Relaxed crystal structures

Li3SbSe4 (Pmn21), relaxed in r2SCAN+rVV10:
{"group": "Pmn2_1", "cell": {"a": 8.314, "b": 7.148, "c": 6.727}, "sites": [["Li", "2a", 0, 0.1523, 0], ["Li", "4b", 0.2439, 0.3232, 0.4892], ["Sb", "2a", 0, 0.8262, 0.4887], ["Se", "2a", 0, 0.152, 0.6171], ["Se", "2a", 0, 0.8156, 0.1183], ["Se", "4b", 0.2446, 0.6613, 0.6108]]}

Li3VSe4 (I-42m), relaxed in r2SCAN+rVV10:
{"group": "I-42m", "cell": {"a": 5.816, "c": 11.091}, "sites": [["V", "2a", 0, 0, 0], ["Li", "2b", 0, 0, 0.5], ["Li", "4d", 0, 0.5, 0.25], ["Se", "8i", 0.2269, 0.2269, 0.1172]]}

Na3VSe4 (I-42m), relaxed in r2SCAN+rVV10:
{"group": "I-42m", "cell": {"a": 6.343, "c": 11.945}, "sites": [["V", "2a", 0, 0, 0], ["Na", "2b", 0, 0, 0.5], ["Na", "4d", 0, 0.5, 0.25], ["Se", "8i", 0.2088, 0.2088, 0.108]]}

K3BiSe4 (Pnma), relaxed in r2SCAN:
{"group": "Pnma", "cell": {"a": 9.458, "b": 11.347, "c": 10.555}, "sites": [["K", "8d", 0.091, 0.541, 0.7069], ["K", "4c", 0.1437, 0.25, 0.934], ["Bi", "4c", 0.2197, 0.25, 0.4859], ["Se", "8d", 0.3711, 0.4439, 0.5252], ["Se", "4c", -0.0045, 0.25, 0.6322], ["Se", "4c", 0.1464, 0.25, 0.2482]]}

Li3AsSe4 (I-42m), relaxed in r2SCAN+rVV10:
{"group": "I-42m", "cell": {"a": 5.941, "c": 10.631}, "sites": [["As", "2a", 0, 0, 0], ["Li", "2b", 0, 0, 0.5], ["Li", "4d", 0, 0.5, 0.25], ["Se", "8i", 0.2265, 0.2265, 0.1265]]}

Li3AsSe4 (I-42m), relaxed in r2SCANh:
{"group": "I-42m", "cell": {"a": 5.947, "c": 10.754}, "sites": [["As", "2a", 0, 0, 0], ["Li", "2b", 0, 0, 0.5], ["Li", "4d", 0, 0.5, 0.25], ["Se", "8i", 0.2252, 0.2252, 0.1251]]}

Na3VSe4 (P212121), relaxed in r2SCAN+rVV10:
{"group": "P2_12_12_1", "cell": {"a": 6.709, "b": 10.89, "c": 10.838}, "sites": [["Na", "4a", 0.5836, 0.237, 0.5016], ["Na", "4a", 0.4275, 0.5748, 0.3987], ["Na", "4a", 0.4091, 0.9243, 0.3765], ["V", "4a", 0.0687, 0.1185, 0.2134], ["Se", "4a", 0.3336, 0.2298, 0.2841], ["Se", "4a", 0.9094, 0.234, 0.073], ["Se", "4a", 0.1898, 0.9442, 0.1223], ["Se", "4a", 0.8486, 0.0634, 0.3648]]}

K3VSe4 (P212121), relaxed in r2SCAN+rVV10:
{"group": "P2_12_12_1", "cell": {"a": 7.259, "b": 11.6, "c": 11.743}, "sites": [["K", "4a", 0.6048, 0.2321, 0.4982], ["K", "4a", 0.3919, 0.5629, 0.3998], ["K", "4a", 0.388, 0.9176, 0.3662], ["V", "4a", 0.0905, 0.1227, 0.205], ["Se", "4a", 0.3449, 0.2148, 0.2769], ["Se", "4a", 0.9525, 0.2395, 0.079], ["Se", "4a", 0.1831, 0.958, 0.1134], ["Se", "4a", 0.8888, 0.0709, 0.3452]]}

Na3VSe4 (Pna21), relaxed in r2SCAN+rVV10:
{"group": "Pna2_1", "cell": {"a": 6.686, "b": 10.931, "c": 10.743}, "sites": [["Na", "4a", 0.5905, 0.2506, 0.245], ["Na", "4a", 0.4158, 0.1383, 0.5626], ["Na", "4a", 0.4252, 0.1339, 0.9158], ["V", "4a", 0.0725, 0.9656, 0.1147], ["Se", "4a", 0.343, 0.0363, 0.2239], ["Se", "4a", 0.9135, 0.83, 0.2359], ["Se", "4a", 0.1854, 0.8746, 0.9366], ["Se", "4a", 0.8557, 0.117, 0.0556]]}

Na3VSe4 (R3c), relaxed in r2SCAN+rVV10:
{"group": "R3c", "cell": {"a": 10.516, "c": 12.129}, "sites": [["Na", "18b", 0.3274, 0.2044, 0.148], ["V", "6a", 0, 0, -0.0295], ["Se", "6a", 0, 0, 0.1564], ["Se", "18b", 0.237, 0.0895, 0.9108]]}

Na3VSe4 (Pnma), relaxed in r2SCAN+rVV10:
{"group": "Pnma", "cell": {"a": 8.666, "b": 10.468, "c": 8.832}, "sites": [["Na", "8d", 0.0693, 0.5548, 0.7118], ["Na", "4c", 0.101, 0.25, 0.9065], ["V", "4c", 0.1945, 0.25, 0.4846], ["Se", "8d", 0.3254, 0.4299, 0.5524], ["Se", "4c", -0.0424, 0.25, 0.5916], ["Se", "4c", 0.1664, 0.25, 0.2289]]}

Na3VSe4 (P21/c), relaxed in r2SCAN+rVV10:
{"group": "P2_1/c", "cell": {"a": 8.965, "b": 8.24, "c": 13.252, "beta": 124.34}, "sites": [["Na", "4e", 0.0891, 0.107, 0.1854], ["Na", "4e", 0.2867, 0.0712, 0.5645], ["Na", "4e", 0.3914, 0.6259, 0.5658], ["V", "4e", 0.2814, 0.6842, 0.263], ["Se", "4e", 0.0641, 0.7498, 0.0647], ["Se", "4e", 0.2133, 0.0523, 0.8166], ["Se", "4e", 0.3104, 0.6174, 0.8903], ["Se", "4e", 0.454, 0.1472, 0.222]]}

Na3VSe4 (I-42d), relaxed in r2SCAN+rVV10:
{"group": "I-42d", "cell": {"a": 10.046, "c": 7.826}, "sites": [["Na", "4a", 0, 0, 0], ["Na", "8d", 0.2828, 0.25, 0.125], ["V", "4b", 0, 0, 0.5], ["Se", "16e", 0.0391, 0.1813, 0.3325]]}
